Relaxed surfaces of Tl8Ge5O14 (R-3c)

Miller indices refer to the conventional cell with roughly a = 9.4 Å, c = 41.0 Å. A slab's termination, or an adsorbate's site, needn't be the most stable one. Unless it was free, the lattice is the bulk crystal's, which may come from another functional.

A (10-14) slab with H added as an adsorbate (Ge20HO56Tl32, net moment 0.8 μB), relaxed in r2SCAN with the first 76 atoms held:
109
Lattice="9.5717 0 0 0 17.4381 0 0 0 26.2497" pbc="T T F"
Tl 7.462 1.19 5.963
Tl 2.11 9.909 5.963
O 8.824 3.137 6.381
O 0.747 11.856 6.381
O 9.568 0.198 6.464
O 0.003 8.917 6.464
O 6.537 4.917 6.618
O 9.221 6.007 6.57
O 3.035 13.636 6.618
O 0.351 14.726 6.57
Tl 5.54 7.058 6.684
Tl 4.031 15.777 6.684
Tl 1.397 2.188 6.757
Tl 8.175 10.908 6.757
Ge 8.198 4.622 7.015
Ge 1.374 13.341 7.015
Ge 9.545 7.502 7.439
Ge 0.027 16.221 7.439
Tl 4.834 3.445 7.463
O 3.75 5.59 7.493
Tl 4.738 12.164 7.463
O 5.821 14.309 7.493
O 1.561 7.395 8.225
O 8.01 16.114 8.225
Ge 2.589 6.024 8.701
O 8.269 7.713 8.661
Ge 6.983 14.743 8.701
O 1.302 16.432 8.661
O 8.211 4.483 8.805
O 1.361 13.202 8.805
O 1.524 4.613 8.983
O 8.048 13.332 8.983
Ge 0.008 4.592 9.892
Ge 9.564 13.312 9.892
Tl 4.743 8.605 10.061
Tl 4.829 17.324 10.061
O 3.419 6.465 10.175
O 6.153 15.185 10.175
Tl 8.167 1.266 10.326
Tl 1.404 9.985 10.326
Ge 8.28 7.442 10.418
Ge 1.291 16.161 10.418
Tl 5.493 4.905 10.457
Tl 4.079 13.624 10.457
O 9.393 6.098 10.8
O 0.179 14.817 10.8
O 6.643 7.087 10.903
O 2.929 15.806 10.903
O 0.028 3.244 10.968
O 9.543 11.963 10.968
O 0.649 0.114 11.252
Tl 2.285 2.12 11.29
O 8.923 8.833 11.252
Tl 7.286 10.839 11.29
Tl 2.5 6.486 12.459
O 4.137 8.493 12.497
Tl 7.071 15.205 12.459
O 5.435 17.212 12.497
O 7.715 1.52 12.846
O 4.758 5.363 12.782
O 1.857 10.239 12.846
O 4.814 14.082 12.782
O 4.964 2.509 12.95
O 4.607 11.228 12.95
Ge 6.077 1.164 13.331
Tl 8.865 3.701 13.293
Ge 3.494 9.884 13.331
Tl 0.707 12.421 13.293
Tl 6.19 7.341 13.423
Tl 3.381 16.06 13.423
O 1.367 2.141 13.575
O 8.205 10.86 13.575
Tl 0.043 0.002 13.689
Tl 9.528 8.721 13.689
Ge 4.778 4.014 13.858
Ge 4.794 12.733 13.858
O 3.272 4.004 14.787
O 6.287 12.652 14.803
O 6.151 4.12 14.947
Ge 2.182 2.612 15.042
Ge 7.344 11.229 15.045
O 3.449 12.917 14.996
O 6.08 0.895 15.103
O 3.44 9.632 15.095
O 6.314 9.838 15.471
O 3.215 1.243 15.552
Tl 6.195 15.507 16.21
Ge 4.815 1.171 16.329
O 1.041 3.036 16.27
Tl 9.536 5.183 16.25
Ge 4.75 9.709 16.288
O 8.467 11.585 16.316
Tl 9.484 13.743 16.348
Ge 6.201 3.999 16.733
Ge 3.356 12.49 16.705
Tl 8.828 1.535 16.991
Tl 2.494 16.377 16.998
O 7.857 3.683 17.118
Tl 3.381 6.282 17.131
Tl 0.659 10.089 17.052
O 1.712 12.261 17.13
O 5.15 2.643 17.209
O 4.437 11.195 17.2
O 4.777 8.298 17.257
O 4.732 17.175 17.282
O 5.585 5.473 17.394
O 4.055 13.957 17.495
Tl 6.945 7.41 17.73
H 4.312 13.762 18.404

A (10-14) slab with H added as an adsorbate (Ge20HO56Tl32), relaxed in r2SCAN with the first 76 atoms held:
109
Lattice="9.5717 0 0 0 17.4381 0 0 0 26.2497" pbc="T T F"
Tl 7.462 1.19 5.963
Tl 2.11 9.909 5.963
O 8.824 3.137 6.381
O 0.747 11.856 6.381
O 9.568 0.198 6.464
O 0.003 8.917 6.464
O 6.537 4.917 6.618
O 9.221 6.007 6.57
O 3.035 13.636 6.618
O 0.351 14.726 6.57
Tl 5.54 7.058 6.684
Tl 4.031 15.777 6.684
Tl 1.397 2.188 6.757
Tl 8.175 10.908 6.757
Ge 8.198 4.622 7.015
Ge 1.374 13.341 7.015
Ge 9.545 7.502 7.439
Ge 0.027 16.221 7.439
Tl 4.834 3.445 7.463
O 3.75 5.59 7.493
Tl 4.738 12.164 7.463
O 5.821 14.309 7.493
O 1.561 7.395 8.225
O 8.01 16.114 8.225
Ge 2.589 6.024 8.701
O 8.269 7.713 8.661
Ge 6.983 14.743 8.701
O 1.302 16.432 8.661
O 8.211 4.483 8.805
O 1.361 13.202 8.805
O 1.524 4.613 8.983
O 8.048 13.332 8.983
Ge 0.008 4.592 9.892
Ge 9.564 13.312 9.892
Tl 4.743 8.605 10.061
Tl 4.829 17.324 10.061
O 3.419 6.465 10.175
O 6.153 15.185 10.175
Tl 8.167 1.266 10.326
Tl 1.404 9.985 10.326
Ge 8.28 7.442 10.418
Ge 1.291 16.161 10.418
Tl 5.493 4.905 10.457
Tl 4.079 13.624 10.457
O 9.393 6.098 10.8
O 0.179 14.817 10.8
O 6.643 7.087 10.903
O 2.929 15.806 10.903
O 0.028 3.244 10.968
O 9.543 11.963 10.968
O 0.649 0.114 11.252
Tl 2.285 2.12 11.29
O 8.923 8.833 11.252
Tl 7.286 10.839 11.29
Tl 2.5 6.486 12.459
O 4.137 8.493 12.497
Tl 7.071 15.205 12.459
O 5.435 17.212 12.497
O 7.715 1.52 12.846
O 4.758 5.363 12.782
O 1.857 10.239 12.846
O 4.814 14.082 12.782
O 4.964 2.509 12.95
O 4.607 11.228 12.95
Ge 6.077 1.164 13.331
Tl 8.865 3.701 13.293
Ge 3.494 9.884 13.331
Tl 0.707 12.421 13.293
Tl 6.19 7.341 13.423
Tl 3.381 16.06 13.423
O 1.367 2.141 13.575
O 8.205 10.86 13.575
Tl 0.043 0.002 13.689
Tl 9.528 8.721 13.689
Ge 4.778 4.014 13.858
Ge 4.794 12.733 13.858
O 3.279 3.959 14.808
O 6.298 12.703 14.792
Ge 2.317 2.485 14.966
O 6.126 4.131 14.974
Ge 7.371 11.291 15.05
O 3.425 12.837 14.951
O 6.156 0.919 15.108
O 3.473 9.603 15.09
O 3.296 1.102 15.447
O 6.347 9.911 15.527
Tl 9.278 5.201 16.168
Ge 4.851 1.033 16.317
Ge 4.754 9.804 16.303
O 8.523 11.718 16.272
Tl 0.051 13.852 16.252
O 1.241 2.836 16.382
Ge 3.399 12.662 16.734
Ge 6.081 3.96 16.759
Tl 8.392 1.33 16.884
Tl 3.334 6.455 17.029
O 7.745 3.598 17.13
Tl 0.726 10.236 17.061
O 1.737 12.373 17.127
Tl 6.203 14.978 17.051
O 5.048 2.562 17.179
H 1.794 2.885 17.177
O 4.429 11.288 17.191
O 4.783 8.373 17.266
O 4.833 17.062 17.287
O 5.468 5.429 17.427
O 4.028 14.138 17.4
Tl 6.905 7.403 17.662
Tl 2.672 16.075 17.722

A (10-14) slab with H added as an adsorbate (Ge20HO56Tl32, net moment 1 μB), relaxed in HSE06+D4 with the first 76 atoms held:
109
Lattice="9.5717 0 0 0 17.4381 0 0 0 26.2497" pbc="T T F"
Tl 7.462 1.19 5.963
Tl 2.11 9.909 5.963
O 8.824 3.137 6.381
O 0.747 11.856 6.381
O 9.568 0.198 6.464
O 0.003 8.917 6.464
O 6.537 4.917 6.618
O 9.221 6.007 6.57
O 3.035 13.636 6.618
O 0.351 14.726 6.57
Tl 5.54 7.058 6.684
Tl 4.031 15.777 6.684
Tl 1.397 2.188 6.757
Tl 8.175 10.908 6.757
Ge 8.198 4.622 7.015
Ge 1.374 13.341 7.015
Ge 9.545 7.502 7.439
Ge 0.027 16.221 7.439
Tl 4.834 3.445 7.463
O 3.75 5.59 7.493
Tl 4.738 12.164 7.463
O 5.821 14.309 7.493
O 1.561 7.395 8.225
O 8.01 16.114 8.225
Ge 2.589 6.024 8.701
O 8.269 7.713 8.661
Ge 6.983 14.743 8.701
O 1.302 16.432 8.661
O 8.211 4.483 8.805
O 1.361 13.202 8.805
O 1.524 4.613 8.983
O 8.048 13.332 8.983
Ge 0.008 4.592 9.892
Ge 9.564 13.312 9.892
Tl 4.743 8.605 10.061
Tl 4.829 17.324 10.061
O 3.419 6.465 10.175
O 6.153 15.185 10.175
Tl 8.167 1.266 10.326
Tl 1.404 9.985 10.326
Ge 8.28 7.442 10.418
Ge 1.291 16.161 10.418
Tl 5.493 4.905 10.457
Tl 4.079 13.624 10.457
O 9.393 6.098 10.8
O 0.179 14.817 10.8
O 6.643 7.087 10.903
O 2.929 15.806 10.903
O 0.028 3.244 10.968
O 9.543 11.963 10.968
O 0.649 0.114 11.252
Tl 2.285 2.12 11.29
O 8.923 8.833 11.252
Tl 7.286 10.839 11.29
Tl 2.5 6.486 12.459
O 4.137 8.493 12.497
Tl 7.071 15.205 12.459
O 5.435 17.212 12.497
O 7.715 1.52 12.846
O 4.758 5.363 12.782
O 1.857 10.239 12.846
O 4.814 14.082 12.782
O 4.964 2.509 12.95
O 4.607 11.228 12.95
Ge 6.077 1.164 13.331
Tl 8.865 3.701 13.293
Ge 3.494 9.884 13.331
Tl 0.707 12.421 13.293
Tl 6.19 7.341 13.423
Tl 3.381 16.06 13.423
O 1.367 2.141 13.575
O 8.205 10.86 13.575
Tl 0.043 0.002 13.689
Tl 9.528 8.721 13.689
Ge 4.778 4.014 13.858
Ge 4.794 12.733 13.858
O 3.266 3.995 14.757
O 6.29 12.639 14.784
O 6.145 4.163 14.937
Ge 2.179 2.607 15.042
Ge 7.349 11.229 15.043
O 3.463 12.892 15.007
O 6.066 0.942 15.105
O 3.462 9.616 15.089
O 6.32 9.836 15.441
O 3.219 1.25 15.53
Ge 4.801 1.227 16.323
O 1.055 3.024 16.277
Ge 4.774 9.722 16.269
O 8.45 11.567 16.329
Tl 6.151 15.493 16.261
Tl 0.041 5.158 16.566
Tl 9.43 13.71 16.58
Ge 6.196 4.036 16.715
Ge 3.37 12.487 16.714
Tl 3.462 6.33 16.883
O 7.816 3.636 17.145
Tl 8.717 1.413 17.159
O 5.078 2.737 17.15
Tl 0.717 9.981 17.213
O 4.47 11.201 17.175
O 1.742 12.211 17.151
O 4.789 8.339 17.27
O 5.629 5.534 17.363
Tl 2.513 16.45 17.359
O 4.766 17.308 17.374
O 4.054 13.896 17.596
Tl 6.881 7.466 17.966
H 4.411 13.594 18.436

A (10-14) slab with H added as an adsorbate (Ge20HO56Tl32), relaxed in HSE06+D4 with the first 76 atoms held:
109
Lattice="9.5717 0 0 0 17.4381 0 0 0 26.2497" pbc="T T F"
Tl 7.462 1.19 5.963
Tl 2.11 9.909 5.963
O 8.824 3.137 6.381
O 0.747 11.856 6.381
O 9.568 0.198 6.464
O 0.003 8.917 6.464
O 6.537 4.917 6.618
O 9.221 6.007 6.57
O 3.035 13.636 6.618
O 0.351 14.726 6.57
Tl 5.54 7.058 6.684
Tl 4.031 15.777 6.684
Tl 1.397 2.188 6.757
Tl 8.175 10.908 6.757
Ge 8.198 4.622 7.015
Ge 1.374 13.341 7.015
Ge 9.545 7.502 7.439
Ge 0.027 16.221 7.439
Tl 4.834 3.445 7.463
O 3.75 5.59 7.493
Tl 4.738 12.164 7.463
O 5.821 14.309 7.493
O 1.561 7.395 8.225
O 8.01 16.114 8.225
Ge 2.589 6.024 8.701
O 8.269 7.713 8.661
Ge 6.983 14.743 8.701
O 1.302 16.432 8.661
O 8.211 4.483 8.805
O 1.361 13.202 8.805
O 1.524 4.613 8.983
O 8.048 13.332 8.983
Ge 0.008 4.592 9.892
Ge 9.564 13.312 9.892
Tl 4.743 8.605 10.061
Tl 4.829 17.324 10.061
O 3.419 6.465 10.175
O 6.153 15.185 10.175
Tl 8.167 1.266 10.326
Tl 1.404 9.985 10.326
Ge 8.28 7.442 10.418
Ge 1.291 16.161 10.418
Tl 5.493 4.905 10.457
Tl 4.079 13.624 10.457
O 9.393 6.098 10.8
O 0.179 14.817 10.8
O 6.643 7.087 10.903
O 2.929 15.806 10.903
O 0.028 3.244 10.968
O 9.543 11.963 10.968
O 0.649 0.114 11.252
Tl 2.285 2.12 11.29
O 8.923 8.833 11.252
Tl 7.286 10.839 11.29
Tl 2.5 6.486 12.459
O 4.137 8.493 12.497
Tl 7.071 15.205 12.459
O 5.435 17.212 12.497
O 7.715 1.52 12.846
O 4.758 5.363 12.782
O 1.857 10.239 12.846
O 4.814 14.082 12.782
O 4.964 2.509 12.95
O 4.607 11.228 12.95
Ge 6.077 1.164 13.331
Tl 8.865 3.701 13.293
Ge 3.494 9.884 13.331
Tl 0.707 12.421 13.293
Tl 6.19 7.341 13.423
Tl 3.381 16.06 13.423
O 1.367 2.141 13.575
O 8.205 10.86 13.575
Tl 0.043 0.002 13.689
Tl 9.528 8.721 13.689
Ge 4.778 4.014 13.858
Ge 4.794 12.733 13.858
O 3.264 3.987 14.757
O 6.292 12.652 14.78
Ge 2.175 2.601 15.045
O 6.132 4.161 14.953
Ge 7.358 11.247 15.042
O 3.469 12.914 15.01
O 6.073 0.937 15.105
O 3.474 9.63 15.093
O 3.209 1.233 15.527
O 6.335 9.854 15.452
Ge 4.793 1.195 16.31
O 1.056 3.014 16.285
Ge 4.788 9.738 16.272
O 8.459 11.608 16.32
Tl 6.176 15.43 16.326
Tl 0.026 5.129 16.602
Tl 9.451 13.749 16.599
Ge 6.16 4.024 16.731
Ge 3.361 12.488 16.71
Tl 3.438 6.372 16.781
Tl 8.642 1.388 17.08
O 5.069 2.697 17.156
O 7.783 3.638 17.171
Tl 0.688 9.992 17.224
O 4.487 11.225 17.17
O 1.74 12.198 17.156
O 4.79 8.355 17.273
O 4.757 17.257 17.337
O 5.565 5.513 17.376
Tl 2.474 16.469 17.389
O 4.021 13.926 17.571
Tl 6.839 7.424 18.033
H 4.383 13.65 18.417
